Relaxed surfaces of PrOs2Si2 (I4/mmm)

Miller indices refer to the conventional cell with roughly a = 4.2 Å, c = 10.0 Å. A slab's termination, or an adsorbate's site, needn't be the most stable one. Unless it was free, the lattice is the bulk crystal's, which may come from another functional.

A (001) slab (12 Os, 6 Pr and 12 Si atoms), relaxed in r2SCAN:
30
Lattice="5.9513 0 0 0 5.9513 0 0 0 30.4673" pbc="T T F"
Pr 0 0 8.122
Si 2.976 0 9.16
Si 0 2.976 9.158
Os 1.517 1.517 10.279
Os 4.435 1.517 10.279
Os 1.517 4.435 10.279
Os 4.435 4.435 10.279
Si 0 0 11.386
Si 2.976 2.976 11.472
Pr 2.976 0 12.733
Pr 0 2.976 12.734
Si 0 0 14.089
Si 2.976 2.976 14.108
Os 1.486 1.488 15.234
Os 4.465 1.488 15.234
Os 1.486 4.463 15.234
Os 4.465 4.463 15.234
Si 2.976 0 16.359
Si 0 2.976 16.379
Pr 0 0 17.733
Pr 2.976 2.976 17.734
Si 2.976 0 18.995
Si 0 2.976 19.082
Os 1.517 1.459 20.189
Os 4.435 1.459 20.189
Os 1.517 4.492 20.189
Os 4.435 4.492 20.189
Si 0 0 21.31
Si 2.976 2.976 21.307
Pr 0 2.976 22.346

A (001) slab (6 Os, 3 Pr and 6 Si atoms), relaxed in r2SCAN with the first 5 atoms held:
15
Lattice="4.2082 0 0 0 4.2082 0 0 0 29.1209" pbc="T T F"
Si 2.104 2.104 12.749
Os 2.104 0 13.887
Os 0 2.104 13.887
Si 0 0 15.025
Pr 2.104 2.104 16.372
Si 0 0 7.919
Os 2.104 0 8.932
Os 0 2.104 8.932
Si 2.104 2.104 10.045
Pr 0 0 11.378
Si 0 0 17.714
Os 2.104 0 18.874
Os 0 2.104 18.874
Si 2.104 2.104 20.054
Pr 0 0 21.094
